Relaxed surfaces of GdNi2O4 (Fd-3m)

Miller indices refer to the conventional cell with roughly a = 8.7 Å. A slab's termination, or an adsorbate's site, needn't be the most stable one. Unless it was free, the lattice is the bulk crystal's, which may come from another functional.

A (100) slab (12 Gd, 24 Ni and 48 O atoms, net moment 120.2 μB), relaxed in r2SCAN with the first 30 atoms held:
84
Lattice="8.6799 0 0 0 8.6799 0 0 0 28.3998" pbc="T T F"
Gd 3.255 1.085 12.03
Gd 7.595 5.425 12.03
O 6.667 0.157 12.958
O 8.523 2.013 12.958
O 2.327 4.497 12.958
O 4.183 6.353 12.958
Ni 0 0 13.115
Ni 6.51 2.17 13.115
Ni 4.34 4.34 13.115
Ni 2.17 6.51 13.115
O 4.497 2.327 13.272
O 6.353 4.183 13.272
O 0.157 6.667 13.272
O 2.013 8.523 13.272
Gd 1.085 3.255 14.2
Gd 5.425 7.595 14.2
O 6.353 2.327 15.128
O 4.497 4.183 15.128
O 2.013 6.667 15.128
O 0.157 8.523 15.128
Ni 2.17 0 15.285
Ni 4.34 2.17 15.285
Ni 6.51 4.34 15.285
Ni 0 6.51 15.285
O 4.183 0.157 15.442
O 2.327 2.013 15.442
O 8.523 4.497 15.442
O 6.667 6.353 15.442
Gd 7.595 1.085 16.37
Gd 3.255 5.425 16.37
O 6.757 4.47 8.545
O 8.433 6.38 8.545
O 2.3 0.385 8.633
O 4.21 1.785 8.633
Gd 7.595 1.085 8.703
O 0.52 2.563 8.706
O 5.99 8.286 8.706
Ni 0.013 4.453 8.832
Ni 6.497 6.397 8.832
Ni 2.359 2.242 8.891
Ni 4.151 8.608 8.891
O 2.602 4.086 9.12
O 3.908 6.764 9.12
Gd 5.063 3.585 9.453
Gd 1.447 7.265 9.453
O 8.537 0.1 10.457
O 6.653 2.07 10.457
O 0.365 4.319 10.804
O 6.145 6.531 10.804
Ni 0.07 2.259 10.912
O 2.037 2.354 10.879
O 4.473 8.496 10.879
Ni 6.439 8.591 10.912
Ni 2.279 4.325 10.988
Ni 4.231 6.525 10.988
O 4.149 4.463 11.232
O 2.361 6.387 11.232
O 2.361 0.123 17.168
O 4.149 2.047 17.168
Ni 2.279 2.185 17.411
Ni 4.231 8.664 17.411
O 2.037 4.156 17.521
Ni 0.07 4.251 17.488
Ni 6.439 6.599 17.488
O 4.473 6.694 17.521
O 0.365 2.191 17.595
O 6.145 8.659 17.595
O 6.653 4.44 17.942
O 8.537 6.41 17.942
Gd 5.063 2.925 18.947
Gd 1.447 7.925 18.947
O 2.602 2.424 19.279
O 3.908 8.425 19.279
Ni 2.359 4.268 19.509
Ni 4.151 6.582 19.509
Ni 6.497 0.113 19.568
Ni 0.013 2.057 19.568
O 0.52 3.947 19.693
Gd 7.595 5.425 19.697
O 5.99 6.903 19.693
O 4.21 4.725 19.767
O 2.3 6.125 19.767
O 8.433 0.13 19.855
O 6.757 2.04 19.855

A (100) slab (6 Gd, 12 Ni and 24 O atoms, net moment 60 μB), relaxed in r2SCAN with the first 14 atoms held:
42
Lattice="6.1376 0 0 0 6.1376 0 0 0 27.4719" pbc="T T F"
Gd 1.534 3.069 12.03
O 4.603 1.312 12.958
O 4.603 4.825 12.958
Ni 0 0 13.115
Ni 3.069 0 13.115
O 1.534 1.312 13.272
O 1.534 4.825 13.272
Gd 4.603 3.069 14.2
O 0.222 0 15.128
O 2.847 0 15.128
Ni 1.534 1.534 15.285
Ni 1.534 4.603 15.285
O 0.222 3.069 15.442
O 2.847 3.069 15.442
Gd 4.603 0 7.663
O 1.534 1.718 8.416
O 1.534 4.419 8.416
O 4.603 1.676 8.758
Ni 0.089 3.069 8.805
Ni 2.979 3.069 8.805
O 4.603 4.462 8.758
Gd 1.534 0 9.774
O 3.285 3.069 10.756
O 5.922 3.069 10.756
Ni 4.603 1.523 10.928
Ni 4.603 4.615 10.928
O 3.263 0 11.062
O 5.944 0 11.062
Gd 4.603 0 16.312
O 1.534 1.741 17.293
O 1.534 4.397 17.293
O 4.603 1.828 17.402
Ni 0.005 3.069 17.402
Ni 3.064 3.069 17.402
O 4.603 4.31 17.402
Gd 1.534 0 18.619
O 3.387 3.069 19.302
O 5.82 3.069 19.302
Ni 4.603 1.551 19.379
Ni 4.603 4.587 19.379
O 3.46 0 19.551
O 5.747 0 19.551

A (311) slab (8 Gd, 16 Ni and 32 O atoms, net moment 80 μB), relaxed in r2SCAN with the first 24 atoms held:
56
Lattice="6.1376 0 0 -3.0688 10.178 0 0 0 25.3361" pbc="T T F"
O 0.222 0.992 10.819
O 2.847 0.992 10.819
O -1.534 6.282 10.914
O 1.534 6.148 11.198
Gd 4.603 4.164 11.288
Ni 1.534 2.313 11.616
Ni 0 7.402 11.616
Ni 3.069 7.402 11.616
Gd 4.603 0.463 11.943
O -1.534 8.656 12.033
O 1.534 8.522 12.317
O 0.222 3.634 12.412
O 2.847 3.634 12.412
Ni 1.534 5.089 12.924
O 0.222 6.544 13.436
O 2.847 6.544 13.436
O 1.534 1.656 13.531
O 4.603 1.522 13.815
Gd -1.534 9.715 13.906
Ni 0 2.776 14.233
Ni 3.069 2.776 14.233
Ni 1.534 7.865 14.233
Gd -1.534 6.014 14.56
O 1.534 4.03 14.65
Ni 4.603 4.625 8.112
O -0.176 5.926 8.188
O 3.245 5.926 8.188
O 4.603 0.653 8.428
Gd 1.534 8.748 8.517
O 1.534 0.451 8.657
Ni 0.032 1.708 8.991
Ni 3.037 1.708 8.991
Ni -1.534 7.102 9.107
O 4.603 3.139 9.237
Gd 1.534 5.12 9.248
O 1.534 2.943 9.402
O -0.15 8.405 9.79
O 3.219 8.405 9.79
Ni -1.534 9.751 10.304
O 0.321 9.314 14.904
O 2.748 9.314 14.904
O 4.603 3.874 14.987
Ni 4.603 0.428 15.458
O -0.26 1.701 15.99
O 3.328 1.701 15.99
O 1.534 7.269 16.335
O -1.534 7.414 16.251
Ni 4.603 2.886 16.735
Gd 1.534 4.986 16.67
Ni -0.014 8.548 16.703
Ni 3.083 8.548 16.703
O 1.534 9.692 17.095
O -1.534 9.711 17.211
Gd 1.534 1.734 17.353
O 0.042 3.643 17.508
O 3.027 3.643 17.508

A (210) slab (12 Gd, 24 Ni and 48 O atoms, net moment 126 μB), relaxed in r2SCAN with the first 38 atoms held:
84
Lattice="8.6799 0 0 -4.3399 9.7044 0 0 0 29.3876" pbc="T T F"
O 4.183 8.804 11.993
Gd 5.425 2.426 12.268
O -0.157 5.752 12.542
O 2.013 1.181 12.683
O 6.667 0.76 12.823
Ni 0 0.97 12.753
Ni -2.17 5.823 12.753
O 4.497 5.893 12.964
Gd -1.085 9.219 13.238
O 0.157 2.841 13.513
Ni 2.17 2.911 13.723
Ni 4.34 7.764 13.723
O 2.327 7.974 13.653
O -2.327 7.553 13.794
O 4.183 2.982 13.934
Gd 1.085 6.308 14.209
O 4.183 9.634 14.483
O 6.353 5.063 14.624
Ni 6.51 0 14.694
Ni 4.34 4.852 14.694
O 2.327 4.641 14.764
O 4.497 0.07 14.904
Gd -1.085 3.397 15.179
O 4.497 6.723 15.454
O 2.327 2.152 15.594
O 6.353 1.73 15.734
Ni 4.34 1.941 15.664
Ni -2.17 6.793 15.664
O -0.157 6.863 15.875
Gd 1.085 0.485 16.149
O 4.183 3.812 16.424
Ni 2.17 3.882 16.635
Ni 0 8.734 16.635
O 2.013 8.945 16.564
O -2.013 8.523 16.705
O 0.157 3.952 16.845
Gd 3.255 7.278 17.12
O 4.497 0.9 17.394
O 3.044 9.33 7.547
O 4.112 8.995 8.493
O 6.458 3.361 8.788
Gd 7.631 1.552 9.028
Ni 2.354 8.303 9.065
Ni 4.64 3.285 9.17
O 4.521 5.107 9.637
O 2.363 0.224 9.87
O 6.185 0.252 9.982
Ni 6.455 4.951 9.957
Ni 4.241 0.232 10.059
Gd -3.273 8.327 10.224
O 1.844 7.026 10.302
O 4.059 2.143 10.508
O -1.886 6.706 10.684
O 0.061 2.027 10.812
Ni 2.06 1.953 10.867
Ni 0.024 6.89 10.958
Gd 3.148 5.489 11.264
O 0.186 8.737 11.568
O 1.961 3.778 11.702
O 6.672 4.107 11.702
Ni -0.019 3.812 11.812
Ni 2.176 8.835 11.788
Ni 6.404 0.865 17.541
Ni 0.086 5.871 17.601
O 2.09 5.523 17.708
O 8.308 0.786 17.838
O -1.875 5.98 17.794
Gd 5.358 4.298 18.247
O 6.571 2.531 18.399
Ni -0.184 2.731 18.358
O -0.132 7.771 18.432
Ni -2.017 7.701 18.472
O 4.886 7.399 18.73
O 1.629 2.817 18.796
Ni 4.432 9.129 19.037
O 2.73 8.583 19.129
O -2.453 9.453 19.114
Gd 3.429 1.415 19.407
Ni 2.181 4.554 19.408
O 3.871 3.732 19.68
Gd 1.037 7.959 20.266
O 1.334 5.709 20.406
O 5.184 0.522 20.598
O -0.405 9.586 21.046

A (331) slab (12 Gd, 24 Ni and 48 O atoms, net moment 119.1 μB), relaxed in r2SCAN with the first 31 atoms held:
84
Lattice="6.1376 0 0 3.0688 13.3766 0 0 0 27.3278" pbc="T T F"
O 3.291 12.121 11.673
O 5.915 12.121 11.673
O 1.534 5.484 11.889
O 4.603 5.178 11.961
Gd 7.672 10.912 11.958
Ni 4.603 3.168 12.206
O 1.534 0.852 12.524
O 4.603 1.158 12.452
Gd 4.603 8.8 12.455
O 2.847 7.591 12.74
O 6.36 7.591 12.74
Ni 3.069 5.632 13.202
Ni 6.138 5.632 13.202
Ni 4.603 12.321 13.202
O 3.291 3.673 13.664
O 5.915 3.673 13.664
Gd 1.534 2.464 13.949
O 4.603 10.412 13.88
O 7.672 10.107 13.952
Ni 7.672 8.096 14.198
Gd 4.603 0.352 14.447
O 1.534 6.086 14.443
O 4.603 5.78 14.515
O 3.291 12.52 14.732
O 5.915 12.52 14.732
Ni 4.603 3.872 15.193
Ni 3.069 10.56 15.193
Ni 6.138 10.56 15.193
O 2.847 8.601 15.655
O 6.36 8.601 15.655
O 4.603 1.964 15.871
O 4.918 1.239 7.786
O 7.752 8.496 8.134
O 4.368 8.733 8.344
Gd 0.692 1.746 8.43
Gd 7.289 12.368 8.39
Ni 7.313 6.822 8.529
O 6.596 5.071 8.583
O 3.501 3.731 8.786
O 5.706 11.035 8.992
O 2.74 11.241 9.017
Ni 2.902 9.248 9.263
Ni 5.863 9.162 9.334
Ni 4.13 2.114 9.387
O 1.455 0.175 9.659
Gd 4.658 5.575 9.679
O 2.607 6.432 9.667
O 6.043 7.352 9.818
O 4.392 0.375 10.102
O 5.997 2.654 10.226
Gd 1.734 4.227 10.19
Ni 4.381 11.636 10.175
O 7.498 9.258 10.524
O 4.173 9.795 10.58
O 3.111 2.464 10.898
Ni 6.094 0.67 11.212
Ni 7.617 7.36 11.242
Ni 2.98 0.608 11.321
O 1.253 1.608 16.034
Ni 4.585 12.958 16.137
Gd 4.58 7.388 16.192
O 2.869 3.749 16.507
O 4.71 10.984 16.516
Gd 1.442 5.426 16.579
O 7.811 10.866 16.654
O 5.722 4.232 16.794
Ni 7.624 8.921 17.046
Ni 2.773 2.022 17.198
Ni 5.883 2.218 17.182
O 3.371 6.013 17.703
O 2.543 0.203 17.77
Ni 4.147 4.292 17.94
O 7.096 7.147 18.077
O 4.331 2.423 18.287
Gd 7.012 11.971 18.338
O 4.503 8.216 18.411
O 1.082 2.265 18.458
Ni 2.785 7.527 18.524
Gd 3.861 10.426 18.453
Ni 0.921 0.509 18.886
O 8.217 9.141 19.05
O 2.926 12.439 19.043
Ni 6.296 8.642 19.082
O 5.845 10.458 19.39
